Relaxed point defects in La6WO12 (R-3)

Each is one defect in a periodic cell, named by the atoms that it adds and removes. Nearby atoms may have rearranged, and its site needn't be the most stable one. Unless it was free, the lattice is the bulk crystal's, which may come from another functional.

La in place of one O atom (La19O35W3, charge +5), loosely relaxed in r2SCAN:
57
Lattice="0 0 -9.9353 5.1525 -8.9245 0 -5.1525 -8.9245 0" pbc="T T T"
La -0.712 -14.263 -9.78
W 4.665 -9.045 -9.839
La 2.283 -11.537 -9.696
La -1.17 -10.25 -9.714
La -1.599 -5.875 -9.679
O 1.546 -13.789 -9.252
O -1.955 -12.302 -9.233
O 0.933 -9.755 -9.136
O -0.75 -1.595 -8.757
O 3.994 -7.775 -8.727
O 0.125 -4.69 -7.998
O 1.097 -7.186 -7.608
O -1.787 -6.501 -7.451
O -0.75 -13.997 -7.401
O -1.374 -10.136 -7.387
O 2.07 -11.602 -7.291
La 1.549 -13.795 -6.802
La -2.249 -12.303 -6.842
La 0.86 -9.603 -6.739
W -0.013 -5.95 -6.565
La 3.499 -7.013 -6.398
La -0.916 -2.313 -6.393
La -2.76 -8.478 -6.335
O -3.799 -10.689 -6.033
O 0.739 -15.835 -5.882
O 3.039 -9.247 -5.876
O 1.543 -5.442 -5.626
O -0.445 -7.563 -5.528
O -1.085 -4.757 -5.522
O -1.537 -12.205 -4.474
O 1.113 -12.97 -4.376
O 0.577 -10.22 -4.299
O 3.753 -7.117 -4.011
O -0.752 -2.033 -3.995
O -3.008 -8.577 -3.925
La -3.52 -10.938 -3.764
La 0.688 -15.208 -3.649
La 2.904 -9.286 -3.519
La -0.5 -8.338 -3.371
W -0.008 -11.833 -3.286
La 2.342 -5.489 -3.056
La -1.559 -4.035 -3.073
O 1.413 -7.624 -2.513
O 0.848 -3.803 -2.537
O -1.247 -10.579 -2.352
O -0.553 -13.396 -2.297
O -2.404 -6.133 -2.277
O 1.466 -11.524 -2.158
La -2.978 -8.229 -1.663
O 0.087 -16.498 -1.069
O 3.307 -9.467 -0.997
O 2.162 -5.561 -0.654
O -1.2 -3.888 -0.747
O -0.896 -7.994 -0.625
O -3.883 -9.795 -0.176
La 1.017 -3.525 -0.171
La 1.488 -7.693 -0.095

La in place of one O atom (La19O35W3, charge -1), loosely relaxed in r2SCAN:
57
Lattice="0 0 -9.9353 5.1525 -8.9245 0 -5.1525 -8.9245 0" pbc="T T T"
La -0.776 -14.232 -9.819
La 2.375 -11.444 -9.761
W 4.893 -9.034 -9.772
La -1.347 -10.145 -9.55
O 1.406 -13.584 -9.207
O -2.128 -12.275 -9.186
O 0.818 -9.838 -9.07
O -0.447 -1.82 -9.035
O -3.496 -8.603 -8.937
O 3.885 -7.451 -8.91
O 0.484 -4.443 -7.744
O 1.11 -7.193 -7.603
O -1.625 -6.312 -7.648
O -0.744 -13.91 -7.307
O 2.149 -11.547 -7.307
O -1.318 -10.233 -7.224
La -2.401 -12.401 -6.851
La 1.556 -13.726 -6.786
La 0.867 -9.598 -6.645
W 0.011 -5.931 -6.606
La -2.804 -8.492 -6.513
La 3.602 -7.066 -6.51
La -0.866 -2.279 -6.497
O -3.823 -10.636 -6.064
O 0.807 -15.795 -5.923
O 3.066 -9.239 -5.898
O 1.634 -5.56 -5.566
O -1.095 -4.729 -5.567
O -0.525 -7.531 -5.544
O -1.522 -12.193 -4.492
O 1.169 -13.052 -4.386
O 0.593 -10.197 -4.276
O -0.802 -2.11 -4.118
O -3.081 -8.684 -3.993
O 3.817 -7.221 -4.03
La -3.586 -11.008 -3.766
La 0.767 -15.324 -3.552
W -0.036 -11.826 -3.282
La 2.946 -9.316 -3.343
La -0.712 -8.261 -3.244
La -1.609 -4.1 -3.155
La 2.391 -5.579 -3.136
O 0.746 -3.993 -2.706
O 1.397 -7.657 -2.607
O -2.191 -6.312 -2.584
O -0.567 -13.493 -2.344
O -1.273 -10.663 -2.294
O 1.523 -11.585 -2.18
La -3.254 -8.773 -1.52
O 0.396 -16.083 -1.106
O 3.122 -9.304 -0.824
O 2.168 -5.596 -0.763
O -1.351 -4.194 -0.756
O -0.824 -8.042 -0.705
La 0.881 -3.673 -0.252
La 1.532 -7.744 -0.098
La -2.214 -6.213 -0.056

La in place of one O atom (La19O35W3, charge +2, atomic moments summing to 0.5 μB), loosely relaxed in r2SCAN:
57
Lattice="0 0 -9.9353 5.1525 -8.9245 0 -5.1525 -8.9245 0" pbc="T T T"
La -0.745 -14.211 -9.833
La 2.375 -11.486 -9.758
La -1.263 -10.221 -9.667
O -2.127 -12.283 -9.261
W 4.764 -9.104 -9.331
O 1.424 -13.561 -9.212
O 0.861 -9.823 -9.149
O -3.737 -8.762 -8.903
O -0.467 -1.982 -8.885
O 3.907 -7.483 -8.849
O 0.49 -4.545 -7.781
O -1.645 -6.357 -7.665
O 1.098 -7.235 -7.612
O -0.767 -13.948 -7.35
O 2.137 -11.541 -7.317
O -1.351 -10.217 -7.34
La -2.393 -12.389 -6.909
La 1.552 -13.737 -6.829
La 0.832 -9.611 -6.701
W -0.012 -5.962 -6.633
La -2.784 -8.503 -6.451
La 3.563 -7.053 -6.413
La -0.899 -2.286 -6.414
O -3.807 -10.647 -6.059
O 0.808 -15.814 -5.934
O 3.001 -9.245 -5.82
O -0.567 -7.56 -5.572
O -1.1 -4.739 -5.599
O 1.559 -5.605 -5.541
O -1.461 -12.188 -4.574
O 1.18 -12.957 -4.404
O 0.541 -10.184 -4.295
O 3.846 -7.21 -3.967
O -0.737 -2.045 -4.018
La -3.488 -11.047 -3.804
O -3.183 -8.688 -3.839
La 0.808 -15.22 -3.606
La 2.856 -9.34 -3.432
W -0.006 -11.8 -3.334
La -0.726 -8.212 -3.26
La -1.543 -4.084 -3.186
La 2.37 -5.609 -3.116
O -2.087 -6.304 -2.671
O 0.806 -3.959 -2.664
O 1.381 -7.696 -2.535
O -0.561 -13.368 -2.366
O -1.252 -10.654 -2.356
O 1.532 -11.497 -2.213
La -3.461 -8.68 -1.505
O 0.68 -15.736 -1.188
O -1.331 -4.158 -0.802
O 3.427 -9.322 -0.745
O -1.019 -8.117 -0.74
O 2.178 -5.648 -0.735
La 0.898 -3.728 -0.248
La 1.517 -7.755 -0.099
La -2.177 -6.129 -0.126

La in place of one O atom (La19O35W3, charge +4, atomic moments summing to 0.7 μB), loosely relaxed in r2SCAN:
57
Lattice="0 0 -9.9353 5.1525 -8.9245 0 -5.1525 -8.9245 0" pbc="T T T"
La -0.708 -14.232 -9.811
La 2.355 -11.498 -9.749
W 4.783 -8.96 -9.714
La -1.678 -5.956 -9.705
La -1.227 -10.173 -9.629
O 1.539 -13.74 -9.258
O -3.657 -8.952 -9.259
O -2.033 -12.262 -9.242
O 0.9 -9.792 -9.128
O -0.548 -1.702 -8.905
O 3.885 -7.624 -8.797
O 0.108 -4.772 -8.065
O 1.084 -7.236 -7.601
O -1.807 -6.515 -7.456
O -0.749 -13.973 -7.406
O 2.116 -11.588 -7.332
O -1.329 -10.191 -7.302
La -2.271 -12.331 -6.851
La 1.543 -13.781 -6.819
La 0.879 -9.622 -6.709
W -0.032 -5.99 -6.589
La -2.824 -8.512 -6.437
La 3.494 -7.021 -6.423
La -0.91 -2.311 -6.432
O -3.813 -10.713 -6.061
O 0.73 -15.832 -5.908
O 3.068 -9.257 -5.879
O 1.531 -5.452 -5.658
O -1.087 -4.75 -5.572
O -0.481 -7.564 -5.528
O -1.517 -12.199 -4.492
O 1.113 -12.992 -4.386
O 0.576 -10.216 -4.272
O 3.746 -7.139 -4.037
O -0.776 -2.09 -4.037
O -3.071 -8.637 -3.933
La -3.544 -10.965 -3.795
La 0.687 -15.252 -3.651
La 2.934 -9.305 -3.452
W -0.008 -11.84 -3.287
La -0.569 -8.339 -3.337
La 2.346 -5.523 -3.086
La -1.577 -4.089 -3.121
O 1.403 -7.647 -2.559
O 0.83 -3.852 -2.579
O -2.391 -6.254 -2.352
O -0.555 -13.405 -2.314
O -1.251 -10.623 -2.321
O 1.507 -11.551 -2.187
La -3.079 -8.309 -1.595
O 0.086 -16.364 -1.1
O 3.347 -9.395 -0.916
O -1.227 -3.997 -0.801
O -0.865 -8.01 -0.691
O 2.163 -5.583 -0.693
La 0.981 -3.618 -0.207
La 1.546 -7.748 -0.126

La in place of one W atom (La19O36W2, charge -3), loosely relaxed in r2SCAN:
57
Lattice="0 0 -9.9353 5.1525 -8.9245 0 -5.1525 -8.9245 0" pbc="T T T"
La -1.56 -10.052 -9.75
La -0.819 -14.166 -9.747
La 2.372 -11.477 -9.747
O 1.386 -13.608 -9.155
O -2.17 -12.245 -9.16
O 0.777 -9.853 -9.156
O -3.093 -8.458 -8.823
O 3.711 -7.368 -8.828
O -0.628 -2.022 -8.824
O 1.039 -7.188 -7.64
O -1.588 -6.232 -7.648
O 0.551 -4.437 -7.648
O -0.76 -13.867 -7.242
O 2.086 -11.579 -7.24
O -1.326 -10.255 -7.246
La 1.559 -13.778 -6.783
La -2.404 -12.311 -6.788
La 0.845 -9.62 -6.786
W -0.002 -5.951 -6.611
La -2.722 -8.501 -6.467
La 3.561 -7.029 -6.471
La -0.846 -2.312 -6.465
O 0.775 -15.866 -5.963
O -3.819 -10.595 -5.961
O 3.041 -9.24 -5.965
O -0.525 -7.508 -5.533
O 1.611 -5.618 -5.536
O -1.096 -4.715 -5.542
O 1.091 -13.136 -4.394
O -1.614 -12.231 -4.401
O 0.522 -10.341 -4.4
O -3.043 -8.61 -3.97
O 3.817 -7.256 -3.974
O -0.778 -1.985 -3.971
La 0.843 -15.539 -3.467
La -3.565 -10.823 -3.463
La 2.72 -9.35 -3.465
W -0.002 -11.901 -3.323
La -1.563 -4.071 -3.152
La -0.846 -8.231 -3.147
La 2.402 -5.54 -3.148
O 1.324 -7.595 -2.688
O -2.088 -6.272 -2.694
O 0.756 -3.986 -2.692
O -0.556 -13.414 -2.287
O 1.584 -11.62 -2.286
O -1.043 -10.663 -2.294
O 0.623 -15.827 -1.111
O -3.718 -10.481 -1.106
O 3.087 -9.396 -1.11
O -0.781 -7.999 -0.777
O 2.168 -5.607 -0.775
O -1.387 -4.244 -0.779
La 1.557 -7.801 -0.185
La -2.378 -6.375 -0.19
La 0.819 -3.685 -0.188
La 5.149 -8.924 0

La in place of one W atom (La19O36W2, charge -2, atomic moments summing to 0.9 μB), relaxed in r2SCAN:
57
Lattice="0 0 -9.9353 5.1525 -8.9245 0 -5.1525 -8.9245 0" pbc="T T T"
La -0.82 -14.157 -9.753
La 2.365 -11.49 -9.75
La -1.552 -10.065 -9.758
O 1.386 -13.611 -9.157
O -2.172 -12.241 -9.172
O 0.779 -9.858 -9.169
O -3.122 -8.451 -8.831
O 3.725 -7.391 -8.835
O -0.619 -2.006 -8.83
O 0.546 -4.437 -7.651
O 1.047 -7.189 -7.64
O -1.59 -6.246 -7.647
O -0.765 -13.878 -7.258
O 2.094 -11.575 -7.251
O -1.341 -10.242 -7.261
La 1.559 -13.776 -6.778
La -2.4 -12.317 -6.792
La 0.835 -9.623 -6.786
W 0 -5.952 -6.61
La 3.56 -7.028 -6.46
La -0.843 -2.315 -6.461
La -2.726 -8.498 -6.445
O 0.773 -15.861 -5.956
O -3.813 -10.597 -5.959
O 3.033 -9.244 -5.963
O -0.52 -7.513 -5.533
O 1.609 -5.617 -5.535
O -1.101 -4.719 -5.546
O 1.096 -13.132 -4.389
O -1.612 -12.233 -4.4
O 0.516 -10.337 -4.4
O -3.037 -8.605 -3.973
O 3.81 -7.254 -3.976
O -0.775 -1.989 -3.979
La 0.84 -15.535 -3.472
La -3.563 -10.82 -3.475
La 2.723 -9.355 -3.489
W -0.004 -11.9 -3.324
La -1.563 -4.072 -3.157
La -0.839 -8.229 -3.148
La 2.397 -5.535 -3.142
O 1.338 -7.61 -2.673
O -2.097 -6.275 -2.683
O 0.762 -3.972 -2.677
O -0.55 -13.414 -2.283
O 1.586 -11.605 -2.287
O -1.05 -10.663 -2.294
O 0.616 -15.844 -1.104
O -3.729 -10.46 -1.1
O 3.118 -9.401 -1.103
O -0.781 -7.994 -0.765
O 2.168 -5.61 -0.763
O -1.388 -4.241 -0.777
La 1.549 -7.787 -0.177
La -2.368 -6.362 -0.185
La 0.817 -3.694 -0.181
La 5.151 -8.925 0

W in place of one O atom (La18O35W4, charge +2), loosely relaxed in r2SCAN:
57
Lattice="0 0 -9.9353 5.1525 -8.9245 0 -5.1525 -8.9245 0" pbc="T T T"
La -1.044 -10.505 -9.925
W 4.919 -9.01 -9.84
La -0.706 -14.339 -9.746
La 2.474 -11.466 -9.739
O 1.472 -13.608 -9.298
O -2.048 -12.394 -9.215
O 0.954 -9.776 -9.15
O -3.773 -7.927 -9.087
O -0.386 -1.727 -8.914
O 3.819 -7.626 -8.841
O 0.495 -4.475 -7.72
O 1.087 -7.189 -7.615
O -1.623 -6.301 -7.642
O -1.339 -10.222 -7.504
O -0.712 -13.965 -7.309
O 2.177 -11.581 -7.319
La -2.33 -12.329 -6.861
La -2.787 -8.461 -6.901
La 1.597 -13.769 -6.802
La 0.836 -9.615 -6.741
W 0.03 -5.938 -6.563
La 3.592 -7.072 -6.428
La -0.838 -2.267 -6.426
O -3.735 -10.523 -6.008
O 0.894 -15.915 -5.854
O 3.016 -9.258 -5.894
O -0.608 -7.561 -5.592
O -1.08 -4.731 -5.551
O 1.563 -5.616 -5.501
O -1.506 -12.282 -4.531
O 1.186 -13.055 -4.415
O 0.545 -10.269 -4.348
O -0.77 -2.042 -4.052
O 3.755 -7.193 -4.022
La -3.538 -10.922 -3.691
La 0.771 -15.363 -3.547
W 0.026 -11.891 -3.381
La 2.821 -9.326 -3.44
La -0.826 -8.255 -3.268
O -3.309 -8.686 -3.144
La 2.368 -5.57 -3.077
La -1.543 -4.067 -3.141
O -2.119 -6.254 -2.578
O 0.859 -3.856 -2.591
O 1.238 -7.689 -2.5
O -1.204 -10.736 -2.43
O -0.497 -13.445 -2.33
O 1.526 -11.55 -2.212
O 0.066 -16.283 -1.303
W -3.496 -8.475 -1.208
O 3.323 -9.397 -0.956
O -1.505 -8.404 -0.812
O -1.223 -4.113 -0.751
O 2.179 -5.615 -0.706
La 0.967 -3.625 -0.183
La 1.678 -7.765 -0.069
La -2.01 -6.132 -0.021

W in place of one O atom (La18O35W4, charge +4), loosely relaxed in r2SCAN:
57
Lattice="0 0 -9.9353 5.1525 -8.9245 0 -5.1525 -8.9245 0" pbc="T T T"
W 4.902 -8.944 -9.931
La -0.686 -14.18 -9.782
La 2.416 -11.462 -9.777
La -1.253 -10.29 -9.76
La -1.755 -5.979 -9.792
O 1.554 -13.673 -9.261
O -3.423 -8.687 -9.259
O -2.075 -12.318 -9.2
O 0.894 -9.769 -9.244
O -0.366 -1.643 -9.004
O 4.082 -7.631 -8.867
O 0.278 -4.589 -7.861
O 1.047 -7.209 -7.676
O -1.755 -6.411 -7.528
O 2.189 -11.567 -7.378
O -1.323 -10.245 -7.372
O -0.733 -13.953 -7.343
La 1.572 -13.753 -6.792
La -2.32 -12.336 -6.797
La 0.86 -9.63 -6.77
La -2.785 -8.503 -6.738
W -0.007 -5.979 -6.568
La 3.583 -7.067 -6.436
La -0.835 -2.302 -6.446
O 0.821 -15.917 -5.901
O -3.761 -10.57 -5.943
O 3.049 -9.275 -5.932
O -0.561 -7.597 -5.574
O 1.548 -5.587 -5.583
O -1.085 -4.775 -5.533
O -1.558 -12.235 -4.457
O 1.139 -13.045 -4.418
O 0.515 -10.249 -4.35
O 3.699 -7.203 -4.045
O -0.827 -2.119 -4.044
La 0.676 -15.315 -3.6
La -3.592 -10.886 -3.613
La 2.792 -9.367 -3.528
W 0.001 -11.879 -3.332
La -0.74 -8.366 -3.307
O -3.241 -8.618 -3.177
La 2.334 -5.554 -3.104
La -1.605 -4.114 -3.147
O 0.83 -3.883 -2.582
O 1.254 -7.687 -2.49
O -0.527 -13.434 -2.322
O 1.571 -11.563 -2.261
O -1.137 -10.704 -2.32
O -2.519 -6.353 -2.257
W -3.298 -8.209 -1.266
O 0.155 -16.201 -1.218
O 3.449 -9.383 -1.06
O -1.36 -8.183 -0.857
O -1.23 -4.017 -0.814
O 2.197 -5.621 -0.687
La 0.976 -3.644 -0.196
La 1.655 -7.755 -0.124

W in place of one O atom (La18O35W4, charge +6), loosely relaxed in r2SCAN:
57
Lattice="0 0 -9.9353 5.1525 -8.9245 0 -5.1525 -8.9245 0" pbc="T T T"
La -0.749 -14.27 -9.789
La 2.495 -11.611 -9.72
O 1.371 -13.629 -9.222
O -2.529 -11.831 -9.076
O 0.974 -9.913 -9.115
O 3.954 -7.826 -8.893
O -0.219 -1.561 -8.822
O -3.664 -8.396 -8.556
W -3.322 -10.215 -8.529
O 1.088 -7.114 -7.696
O -1.564 -6.243 -7.644
O 0.539 -4.326 -7.585
O -0.882 -13.859 -7.424
O 2.269 -11.562 -7.329
O -1.935 -10.099 -7.289
La 1.522 -13.662 -6.808
La 0.841 -9.599 -6.792
W 0.051 -5.918 -6.618
La -2.439 -12.59 -6.534
La 3.605 -7.11 -6.4
La -0.858 -2.3 -6.417
La -2.592 -8.029 -6.257
O 2.929 -9.27 -5.959
O 0.749 -15.656 -5.857
O -0.388 -7.478 -5.522
O 1.677 -5.599 -5.549
O -1.08 -4.74 -5.532
O 0.541 -10.456 -4.484
O -1.662 -12.317 -4.354
O 1.161 -13.091 -4.262
O -3.112 -8.629 -4.081
O -0.699 -2.015 -4.083
O 3.769 -7.287 -4.017
La 2.703 -9.354 -3.566
La 0.774 -15.529 -3.463
W -0.017 -11.926 -3.394
La -0.83 -8.185 -3.157
La -1.491 -4.176 -3.183
La -3.644 -10.687 -3.142
La 2.393 -5.559 -3.121
O -1.301 -10.536 -2.58
O -2.182 -6.339 -2.578
O 1.371 -7.687 -2.541
O 0.789 -3.919 -2.519
O -0.586 -13.399 -2.201
O 1.179 -11.363 -1.996
O 3.569 -9.413 -1.131
O 0.465 -16.316 -1.02
O -3.862 -10.029 -0.692
O -0.798 -8.209 -0.681
O -1.403 -4.383 -0.739
O 2.248 -5.66 -0.638
La -0.845 -10.477 -0.407
La 1.516 -7.828 -0.161
La -2.342 -6.499 -0.152
La 0.738 -4.025 -0.153
W 4.939 -8.847 -0.119

W in place of one O atom (La18O35W4, charge +8), loosely relaxed in r2SCAN:
57
Lattice="0 0 -9.9353 5.1525 -8.9245 0 -5.1525 -8.9245 0" pbc="T T T"
W 5.118 -8.92 -9.853
La -0.9 -14.257 -9.826
La -1.595 -10.117 -9.841
La 2.312 -11.457 -9.733
O 1.261 -13.533 -9.235
O -2.134 -12.258 -9.223
O 0.667 -9.828 -9.098
O 3.843 -7.865 -9.032
O -0.565 -1.594 -8.889
O -3.657 -8.563 -8.792
O 0.389 -4.423 -7.755
O -1.721 -6.233 -7.659
O 1.022 -7.201 -7.617
O -0.868 -14.207 -7.43
O 2.213 -11.546 -7.322
La -2.559 -12.785 -7.023
La 1.412 -13.677 -6.865
La 0.939 -9.61 -6.779
La -2.709 -8.097 -6.665
O -1.486 -10.327 -6.579
W -0.066 -5.942 -6.571
La -0.795 -2.404 -6.627
La 3.616 -7.225 -6.372
O 0.78 -15.813 -5.742
O 3.168 -9.511 -5.6
O 1.558 -5.624 -5.616
O -0.61 -7.434 -5.543
O -1.07 -4.65 -5.542
O -3.625 -11.271 -5.215
W -1.917 -10.707 -4.805
O -1.376 -12.525 -4.712
O 0.152 -10.33 -4.46
O 1.194 -13.014 -4.307
O -2.717 -9.057 -4.306
O 3.638 -7.123 -3.972
La 0.611 -15.408 -3.433
La 2.564 -9.11 -3.344
W 0.127 -11.978 -3.246
La 2.177 -5.329 -3.198
La -0.904 -8.006 -3.092
La -1.656 -4.152 -3.12
La 0.755 -1.33 -2.884
O -1.571 -10.866 -2.811
O -2.321 -6.231 -2.692
O 0.566 -3.541 -2.688
O 1.243 -7.517 -2.594
O -0.544 -13.381 -2.279
O 1.446 -11.309 -2.216
O 3.995 -9.584 -1.435
O 0.509 -16.404 -1.092
O -3.81 -10.237 -0.808
O 2.05 -5.538 -0.811
O -1.496 -4.243 -0.801
O -0.935 -8.018 -0.739
La -2.479 -6.318 -0.161
La 0.735 -3.674 -0.192
La 1.296 -7.639 -0.041

W in place of one O atom (La18O35W4, charge -2), loosely relaxed in r2SCAN:
57
Lattice="0 0 -9.9353 5.1525 -8.9245 0 -5.1525 -8.9245 0" pbc="T T T"
La -0.818 -14.181 -9.756
La 2.395 -11.436 -9.815
W 0.018 -0.112 -9.829
La -1.581 -9.909 -9.585
O 1.4 -13.605 -9.267
O -2.14 -12.178 -9.214
O 0.797 -9.852 -9.133
O -0.449 -1.805 -8.955
O 3.852 -7.42 -8.854
O -3.696 -8.497 -8.583
O -1.588 -6.365 -7.687
O 0.52 -4.478 -7.748
O 1.113 -7.24 -7.594
O -0.734 -13.894 -7.357
O 2.125 -11.572 -7.322
O -1.304 -10.221 -7.177
La 1.605 -13.794 -6.899
La -2.382 -12.36 -6.848
La 0.865 -9.625 -6.724
W 0.012 -5.963 -6.612
La 3.606 -7.064 -6.522
La -0.852 -2.288 -6.528
La -2.739 -8.474 -6.418
O -3.822 -10.586 -6.104
O 0.806 -15.777 -5.915
O 3.042 -9.252 -5.888
O 1.601 -5.558 -5.566
O -1.129 -4.739 -5.627
O -0.482 -7.475 -5.49
O -1.475 -12.431 -4.554
O 1.222 -13.134 -4.47
O 0.272 -10.294 -4.163
O -0.787 -2.155 -4.171
O -3.025 -8.595 -3.997
O 3.834 -7.173 -4.029
La -3.534 -11.012 -3.793
La 0.859 -15.545 -3.563
W 0.118 -12.025 -3.449
La 3.121 -9.297 -3.286
La -1.54 -4.099 -3.151
La -0.778 -8.245 -3.059
La 2.39 -5.582 -3.141
O 0.78 -3.978 -2.67
O 1.459 -7.704 -2.616
O -2.118 -6.291 -2.615
O 1.706 -11.585 -2.303
O -0.519 -13.305 -2.231
O -2.001 -10.27 -2.018
W -3.705 -9.075 -1.708
O 0.501 -16.231 -1.166
O 3.34 -9.309 -0.861
O 2.184 -5.572 -0.761
O -0.676 -7.888 -0.65
O -1.329 -4.246 -0.724
La -2.333 -6.357 -0.189
La 0.868 -3.608 -0.248
La 1.649 -7.772 -0.084

W in place of one O atom (La18O35W4, charge -4), loosely relaxed in r2SCAN:
57
Lattice="0 0 -9.9353 5.1525 -8.9245 0 -5.1525 -8.9245 0" pbc="T T T"
La -0.716 -14.231 -9.861
La -1.343 -10.166 -9.85
La 2.244 -11.481 -9.832
O 1.486 -13.634 -9.251
O -2.057 -12.295 -9.284
W 4.59 -9.207 -9.324
O 0.863 -9.724 -9.11
O 3.739 -7.373 -9.02
O -0.758 -2.224 -8.926
O -1.49 -6.285 -7.787
O 0.659 -4.498 -7.809
O 1.183 -7.201 -7.647
O -0.676 -13.961 -7.374
O -1.386 -10.238 -7.357
O 5.046 -8.989 -7.36
O 2.049 -11.524 -7.263
La 1.688 -13.761 -6.88
La -2.344 -12.424 -6.894
La 0.766 -9.54 -6.755
La -3.036 -8.678 -6.688
W 0.074 -5.95 -6.663
La 3.728 -7.162 -6.525
La -0.889 -2.124 -6.462
O 0.924 -15.725 -5.94
O -3.745 -10.829 -5.923
O 2.833 -9.21 -5.726
O -1.032 -4.68 -5.672
O -0.434 -7.469 -5.588
O 1.676 -5.568 -5.588
O -1.533 -12.297 -4.479
O 1.254 -13.091 -4.443
O 0.458 -10.298 -4.39
O -2.942 -8.611 -4.193
O 3.939 -7.211 -3.996
O -0.699 -1.935 -4.033
La 0.99 -15.475 -3.598
La -3.466 -10.8 -3.582
W 0.058 -11.905 -3.401
La 2.872 -9.293 -3.355
La -1.474 -4.013 -3.25
La -0.777 -8.253 -3.238
La 2.467 -5.509 -3.209
O -1.9 -6.236 -2.812
O 1.407 -7.595 -2.713
O 0.876 -3.861 -2.696
O -0.428 -13.485 -2.367
O 1.691 -11.532 -2.354
O -1.025 -10.759 -2.277
O 0.915 -15.835 -1.218
O 3.147 -9.375 -0.856
O -1.332 -4.131 -0.912
O -0.723 -8.012 -0.849
O 2.216 -5.553 -0.846
W -3.989 -8.749 -0.606
La -2.083 -6.218 -0.283
La 1.562 -7.697 -0.165
La 0.866 -3.547 -0.207

W in place of one O atom (La18O35W4, charge +3, atomic moments summing to 0.8 μB), loosely relaxed in r2SCAN:
57
Lattice="0 0 -9.9353 5.1525 -8.9245 0 -5.1525 -8.9245 0" pbc="T T T"
La -1.024 -10.504 -9.925
La -0.721 -14.289 -9.768
W 4.83 -8.983 -9.807
La 2.459 -11.488 -9.734
O 1.469 -13.632 -9.301
O -2.051 -12.371 -9.233
O 0.968 -9.77 -9.169
O -3.73 -8.103 -9.087
O 3.86 -7.603 -8.859
O -0.368 -1.68 -8.909
O 0.495 -4.471 -7.727
O 1.095 -7.184 -7.629
O -1.626 -6.3 -7.646
O -1.328 -10.223 -7.52
O -0.716 -13.964 -7.333
O 2.194 -11.58 -7.336
La -2.321 -12.32 -6.86
La -2.759 -8.463 -6.861
La 1.594 -13.764 -6.795
La 0.844 -9.612 -6.75
W 0.031 -5.932 -6.576
La 3.596 -7.055 -6.404
La -0.83 -2.273 -6.405
O -3.724 -10.528 -5.995
O 3.023 -9.251 -5.9
O 0.891 -15.902 -5.848
O -0.602 -7.572 -5.608
O -1.075 -4.735 -5.551
O 1.561 -5.624 -5.505
O -1.514 -12.291 -4.518
O 1.187 -13.046 -4.409
O 0.546 -10.272 -4.354
O 3.75 -7.192 -4.016
O -0.771 -2.035 -4.041
La -3.526 -10.927 -3.684
La 0.765 -15.346 -3.542
La 2.805 -9.328 -3.467
W 0.023 -11.885 -3.379
La -0.818 -8.242 -3.297
O -3.325 -8.665 -3.12
La 2.361 -5.564 -3.09
La -1.545 -4.068 -3.141
O -2.111 -6.253 -2.573
O 0.858 -3.852 -2.585
O 1.227 -7.695 -2.484
O -1.205 -10.719 -2.434
O -0.502 -13.449 -2.324
O 1.507 -11.547 -2.193
O 0.072 -16.34 -1.296
W -3.47 -8.507 -1.207
O 3.327 -9.395 -0.948
O -1.535 -8.402 -0.814
O 2.174 -5.614 -0.701
O -1.224 -4.109 -0.741
La 0.968 -3.642 -0.19
La 1.632 -7.741 -0.076
La -2.008 -6.122 -0.022

W in place of one O atom (La18O35W4, charge +5, atomic moments summing to 0.9 μB), loosely relaxed in r2SCAN:
57
Lattice="0 0 -9.9353 5.1525 -8.9245 0 -5.1525 -8.9245 0" pbc="T T T"
La -0.742 -14.272 -9.799
La 2.52 -11.572 -9.711
O 1.38 -13.62 -9.223
O -2.505 -11.859 -9.061
O 0.979 -9.9 -9.098
O 3.945 -7.758 -8.891
O -0.33 -1.614 -8.789
W -3.44 -10.241 -8.551
O -3.693 -8.331 -8.575
O 1.093 -7.132 -7.687
O -1.562 -6.245 -7.649
O 0.532 -4.345 -7.606
O -0.868 -13.87 -7.422
O -1.928 -10.084 -7.355
O 2.237 -11.565 -7.302
La 1.521 -13.681 -6.816
La 0.829 -9.604 -6.77
La -2.426 -12.547 -6.591
W 0.058 -5.925 -6.622
La 3.608 -7.108 -6.413
La -0.871 -2.314 -6.403
La -2.603 -8.069 -6.309
O 0.749 -15.667 -5.854
O 2.926 -9.27 -5.943
O 1.68 -5.59 -5.564
O -0.399 -7.486 -5.525
O -1.075 -4.744 -5.531
O -1.653 -12.286 -4.37
O 0.543 -10.429 -4.442
O 1.171 -13.07 -4.261
O -3.094 -8.643 -4.087
O -0.7 -2.018 -4.066
O 3.779 -7.286 -4.017
La 0.788 -15.539 -3.466
La 2.739 -9.343 -3.527
W -0.019 -11.921 -3.38
La -0.821 -8.206 -3.16
La -1.495 -4.177 -3.183
La -3.637 -10.697 -3.148
La 2.401 -5.56 -3.14
O -2.165 -6.345 -2.587
O 0.788 -3.94 -2.551
O -1.306 -10.552 -2.539
O 1.375 -7.679 -2.549
O -0.586 -13.428 -2.233
O 1.163 -11.378 -1.964
O 3.595 -9.383 -1.087
O 0.478 -16.299 -1.044
O -1.404 -4.365 -0.752
O -3.891 -10.135 -0.718
O -0.794 -8.202 -0.676
O 2.247 -5.652 -0.652
La -0.874 -10.459 -0.344
La 1.557 -7.833 -0.163
La -2.343 -6.491 -0.156
La 0.753 -3.99 -0.178
W 5.013 -8.829 -0.041
